Relaxed crystal structures

BaWO4 (P21/c), relaxed in HSE06:
{"group": "P2_1/c", "cell": {"a": 7.525, "b": 7.232, "c": 14.619, "beta": 113.18}, "sites": [["Ba", "4e", -0.0033, 0.1457, 0.157], ["Ba", "4e", 0.4924, 0.5829, 0.8415], ["W", "4e", 0.0193, 0.1486, 0.4187], ["W", "4e", 0.4049, 0.5599, 0.5751], ["O", "4e", 0.1284, 0.0679, 0.5706], ["O", "4e", 0.1397, 0.7635, 0.7009], ["O", "4e", 0.1699, 0.1489, 0.9663], ["O", "4e", 0.1684, 0.0116, 0.3763], ["O", "4e", 0.193, 0.7096, 0.5339], ["O", "4e", 0.3571, 0.0821, 0.1641], ["O", "4e", 0.4242, 0.2062, 0.8402], ["O", "4e", 0.4204, 0.6256, 0.4427]]}

BaWSe4 (Pnma), relaxed in HSE06:
{"group": "Pnma", "cell": {"a": 10.927, "b": 7.064, "c": 10.276}, "sites": [["Ba", "4c", 0.2138, 0.25, 0.2418], ["W", "4c", 0.0402, 0.25, 0.69], ["Se", "4c", 0.8672, 0.25, 0.5651], ["Se", "4c", 0.2205, 0.25, 0.5725], ["Se", "8d", 0.039, 0.9898, 0.8288]]}

Cs2WNBr5 (I4mm), relaxed in HSE06:
{"group": "I4mm", "cell": {"a": 7.434, "c": 11.755}, "sites": [["Cs", "4b", 0, 0.5, 0.245], ["W", "2a", 0, 0, 0.0224], ["N", "2a", 0, 0, 0.1642], ["Br", "8c", 0.2386, 0.2386, -0.0034], ["Br", "2a", 0, 0, 0.7682]]}

Cs2WNIBr4 (I4mm), relaxed in HSE06:
{"group": "I4mm", "cell": {"a": 7.656, "c": 11.957}, "sites": [["Cs", "4b", 0, 0.5, 0.24], ["W", "2a", 0, 0, 0.0222], ["N", "2a", 0, 0, 0.1613], ["Br", "8c", 0.2312, 0.2312, -0.0055], ["I", "2a", 0, 0, 0.7472]]}

CuGaW2O8 (C2/c), relaxed in HSE06:
{"group": "C2/c", "cell": {"a": 9.294, "b": 11.48, "c": 4.911, "beta": 90.76}, "sites": [["Cu", "4e", 0.5, 0.3501, 0.25], ["Ga", "4e", 0, 0.3328, 0.25], ["W", "8f", 0.2515, 0.091, 0.2423], ["O", "8f", 0.3648, 0.0614, 0.9221], ["O", "8f", 0.3827, 0.178, 0.4184], ["O", "8f", 0.3511, 0.5452, 0.9512], ["O", "8f", 0.3748, 0.6954, 0.3823]]}

CuGaW2O8 (P2/c), relaxed in HSE06:
{"group": "P2/c", "cell": {"a": 9.477, "b": 5.729, "c": 4.89, "beta": 92.06}, "sites": [["Cu", "2f", 0.5, 0.681, 0.25], ["Ga", "2e", 0, 0.6676, 0.25], ["W", "4g", 0.2432, 0.1796, 0.2662], ["O", "4g", 0.3393, 0.9014, 0.4572], ["O", "4g", 0.3663, 0.3671, 0.4167], ["O", "4g", 0.1272, 0.8802, 0.0803], ["O", "4g", 0.1119, 0.3807, 0.0954]]}

CuTaWO6 (P-421m), relaxed in HSE06:
{"group": "P-42_1m", "cell": {"a": 4.666, "c": 9.944}, "sites": [["Cu", "2c", 0, 0.5, 0.3982], ["Ta", "2c", 0, 0.5, 0.0821], ["W", "2c", 0, 0.5, 0.7441], ["O", "4e", 0.3031, 0.8031, 0.0751], ["O", "4e", 0.2803, 0.7803, 0.7915], ["O", "4e", 0.2952, 0.7952, 0.3679]]}

Cu2Ga2W3MoO16 (P1), relaxed in HSE06:
{"group": "P1", "cell": {"a": 9.44, "b": 5.726, "c": 4.879, "alpha": 89.85, "beta": 91.68, "gamma": 89.81}, "sites": [["Cu", "1a", 0.5, 0.681, 0.25], ["Cu", "1a", 0.5005, 0.31, 0.7492], ["Ga", "1a", 0.0039, 0.6629, 0.2461], ["Ga", "1a", 0.0045, 0.3244, 0.7478], ["Mo", "1a", 0.2498, 0.1787, 0.2604], ["W", "1a", 0.7599, 0.1752, 0.2338], ["W", "1a", 0.7584, 0.8135, 0.7338], ["W", "1a", 0.245, 0.8155, 0.7599], ["O", "1a", 0.3449, 0.8967, 0.4527], ["O", "1a", 0.6625, 0.8965, 0.044], ["O", "1a", 0.6623, 0.0932, 0.5439], ["O", "1a", 0.345, 0.0955, 0.9554], ["O", "1a", 0.3701, 0.3619, 0.4131], ["O", "1a", 0.6359, 0.3629, 0.0845], ["O", "1a", 0.6355, 0.6261, 0.5844], ["O", "1a", 0.3698, 0.6292, 0.9122], ["O", "1a", 0.1301, 0.8749, 0.0736], ["O", "1a", 0.8754, 0.8745, 0.4184], ["O", "1a", 0.8755, 0.1136, 0.9186], ["O", "1a", 0.1326, 0.1129, 0.5787], ["O", "1a", 0.1155, 0.3754, 0.093], ["O", "1a", 0.8911, 0.3744, 0.4039], ["O", "1a", 0.8908, 0.613, 0.9031], ["O", "1a", 0.1159, 0.6122, 0.5903]]}

TlAgW2O8 (P2/c), relaxed in HSE06:
{"group": "P2/c", "cell": {"a": 10.473, "b": 5.956, "c": 5.063, "beta": 91.27}, "sites": [["Ag", "2f", 0.5, 0.6863, 0.25], ["Tl", "2e", 0, 0.7021, 0.25], ["W", "4g", 0.2421, 0.175, 0.2385], ["O", "4g", 0.3265, 0.9059, 0.4336], ["O", "4g", 0.3521, 0.3589, 0.3743], ["O", "4g", 0.1343, 0.9025, 0.0372], ["O", "4g", 0.1198, 0.3705, 0.1061]]}

Cu2Al2W3MoO16 (P1), relaxed in HSE06:
{"group": "P1", "cell": {"a": 9.359, "b": 5.644, "c": 4.84, "alpha": 89.84, "beta": 90.81, "gamma": 89.72}, "sites": [["Cu", "1a", 0.5, 0.681, 0.25], ["Cu", "1a", 0.5007, 0.3057, 0.7504], ["Al", "1a", 0.0038, 0.6468, 0.2474], ["Al", "1a", 0.0045, 0.3348, 0.7491], ["Mo", "1a", 0.2463, 0.1789, 0.2626], ["W", "1a", 0.7639, 0.1756, 0.2343], ["W", "1a", 0.7623, 0.8084, 0.7343], ["W", "1a", 0.2407, 0.8103, 0.7617], ["O", "1a", 0.3429, 0.895, 0.4506], ["O", "1a", 0.6648, 0.8954, 0.0487], ["O", "1a", 0.6645, 0.0902, 0.5487], ["O", "1a", 0.3428, 0.0914, 0.9537], ["O", "1a", 0.3683, 0.3652, 0.4072], ["O", "1a", 0.638, 0.3669, 0.0935], ["O", "1a", 0.6377, 0.6179, 0.5929], ["O", "1a", 0.3678, 0.6206, 0.9056], ["O", "1a", 0.1258, 0.8619, 0.0809], ["O", "1a", 0.8796, 0.8628, 0.4133], ["O", "1a", 0.8799, 0.1205, 0.9136], ["O", "1a", 0.1287, 0.1189, 0.5867], ["O", "1a", 0.1111, 0.376, 0.0862], ["O", "1a", 0.8957, 0.3753, 0.4128], ["O", "1a", 0.8952, 0.607, 0.9119], ["O", "1a", 0.1115, 0.6059, 0.5839]]}

Cu2Ga2W3MoO16 (Pc), relaxed in HSE06:
{"group": "Pc", "cell": {"a": 18.899, "b": 5.728, "c": 4.878, "beta": 91.76}, "sites": [["Ga", "2a", 0, 0.6705, 0.25], ["Ga", "2a", 0.498, 0.6683, 0.2588], ["Cu", "2a", 0.2452, 0.6892, 0.2609], ["Cu", "2a", 0.7495, 0.6825, 0.2523], ["Mo", "2a", 0.1209, 0.184, 0.265], ["W", "2a", 0.3756, 0.1811, 0.2443], ["W", "2a", 0.6198, 0.1801, 0.2723], ["W", "2a", 0.8776, 0.1805, 0.2374], ["O", "2a", 0.1704, 0.8999, 0.4657], ["O", "2a", 0.1819, 0.3649, 0.4212], ["O", "2a", 0.0636, 0.8818, 0.0806], ["O", "2a", 0.0555, 0.3825, 0.0956], ["O", "2a", 0.3273, 0.9019, 0.0543], ["O", "2a", 0.314, 0.3687, 0.0948], ["O", "2a", 0.4337, 0.8802, 0.4296], ["O", "2a", 0.4414, 0.3807, 0.4148], ["O", "2a", 0.6679, 0.9014, 0.4619], ["O", "2a", 0.6814, 0.3675, 0.4225], ["O", "2a", 0.5614, 0.8808, 0.0874], ["O", "2a", 0.5537, 0.3812, 0.1031], ["O", "2a", 0.8292, 0.9016, 0.0469], ["O", "2a", 0.8158, 0.3675, 0.0875], ["O", "2a", 0.9357, 0.8808, 0.4217], ["O", "2a", 0.9434, 0.3808, 0.4068]]}

Cu2Ga2W3MoO16 (P1), relaxed in HSEsol:
{"group": "P1", "cell": {"a": 9.287, "b": 5.64, "c": 4.852, "alpha": 89.87, "beta": 90.98, "gamma": 89.87}, "sites": [["Cu", "1a", 0.5, 0.681, 0.25], ["Cu", "1a", 0.5001, 0.3203, 0.7491], ["Ga", "1a", 0.0037, 0.6686, 0.2475], ["Ga", "1a", 0.0042, 0.3323, 0.7486], ["Mo", "1a", 0.2518, 0.1851, 0.2561], ["W", "1a", 0.7566, 0.1821, 0.2394], ["W", "1a", 0.7556, 0.8196, 0.7396], ["W", "1a", 0.2479, 0.8221, 0.7563], ["O", "1a", 0.3492, 0.9017, 0.4448], ["O", "1a", 0.6574, 0.9015, 0.0535], ["O", "1a", 0.6571, 0.1009, 0.5533], ["O", "1a", 0.3494, 0.103, 0.9468], ["O", "1a", 0.3728, 0.373, 0.4075], ["O", "1a", 0.6325, 0.3747, 0.0915], ["O", "1a", 0.6324, 0.6272, 0.5916], ["O", "1a", 0.3724, 0.6302, 0.9069], ["O", "1a", 0.1313, 0.8832, 0.0735], ["O", "1a", 0.8736, 0.8823, 0.4209], ["O", "1a", 0.8736, 0.119, 0.9208], ["O", "1a", 0.1335, 0.1185, 0.5775], ["O", "1a", 0.1156, 0.3831, 0.0916], ["O", "1a", 0.8902, 0.3822, 0.4071], ["O", "1a", 0.89, 0.6185, 0.9066], ["O", "1a", 0.1159, 0.618, 0.5893]]}

Cu2Ga2W3MoO16 (Pc), relaxed in HSE06:
{"group": "Pc", "cell": {"a": 9.286, "b": 11.479, "c": 4.899, "beta": 90.63}, "sites": [["Cu", "2a", 0.5, 0.3474, 0.25], ["Cu", "2a", 0.008, 0.8526, 0.2499], ["Ga", "2a", 0, 0.3335, 0.249], ["Ga", "2a", 0.5006, 0.8348, 0.2508], ["Mo", "2a", 0.2534, 0.0935, 0.241], ["W", "2a", 0.7511, 0.0913, 0.2567], ["W", "2a", 0.7514, 0.5913, 0.2423], ["W", "2a", 0.2497, 0.5912, 0.2554], ["O", "2a", 0.3667, 0.0613, 0.9216], ["O", "2a", 0.6374, 0.0611, 0.5768], ["O", "2a", 0.8649, 0.5611, 0.9216], ["O", "2a", 0.1359, 0.5614, 0.5757], ["O", "2a", 0.3841, 0.1793, 0.4144], ["O", "2a", 0.6198, 0.1782, 0.0812], ["O", "2a", 0.8832, 0.6779, 0.4177], ["O", "2a", 0.1187, 0.6782, 0.078], ["O", "2a", 0.3522, 0.545, 0.948], ["O", "2a", 0.6486, 0.5453, 0.5493], ["O", "2a", 0.8537, 0.0453, 0.949], ["O", "2a", 0.1505, 0.0459, 0.5387], ["O", "2a", 0.3758, 0.6954, 0.3802], ["O", "2a", 0.6259, 0.6961, 0.1169], ["O", "2a", 0.8776, 0.1953, 0.382], ["O", "2a", 0.1272, 0.1946, 0.1099]]}

Cu2Ga2W3MoO16 (P1), relaxed in HSE06:
{"group": "P1", "cell": {"a": 10.997, "b": 5.498, "c": 11.019, "alpha": 75.69, "beta": 104.25, "gamma": 120}, "sites": [["Ga", "1a", 0, 0, 0], ["Ga", "1a", 0.499, -0.001, -0.0017], ["Cu", "1a", 0.2493, 0.4998, 0.4975], ["Cu", "1a", 0.7494, 0.4997, 0.4992], ["Mo", "1a", 0.1932, 0.6132, 0.1616], ["W", "1a", 0.6923, 0.6115, 0.1618], ["W", "1a", 0.3055, 0.3862, 0.8354], ["W", "1a", 0.8067, 0.3874, 0.8367], ["O", "1a", 0.2216, 0.5598, 0.3269], ["O", "1a", 0.7184, 0.5548, 0.3285], ["O", "1a", 0.2772, 0.4397, 0.6686], ["O", "1a", 0.7804, 0.4446, 0.67], ["O", "1a", 0.1331, 0.2928, 0.107], ["O", "1a", 0.6317, 0.2896, 0.1058], ["O", "1a", 0.3526, 0.8676, 0.1055], ["O", "1a", 0.8543, 0.8678, 0.1073], ["O", "1a", 0.066, 0.7332, 0.1074], ["O", "1a", 0.5644, 0.7334, 0.1057], ["O", "1a", 0.8668, 0.7087, 0.8931], ["O", "1a", 0.3664, 0.7092, 0.8906], ["O", "1a", 0.645, 0.1303, 0.8914], ["O", "1a", 0.1449, 0.1302, 0.8922], ["O", "1a", 0.9346, 0.2657, 0.8924], ["O", "1a", 0.4339, 0.2657, 0.8908]]}
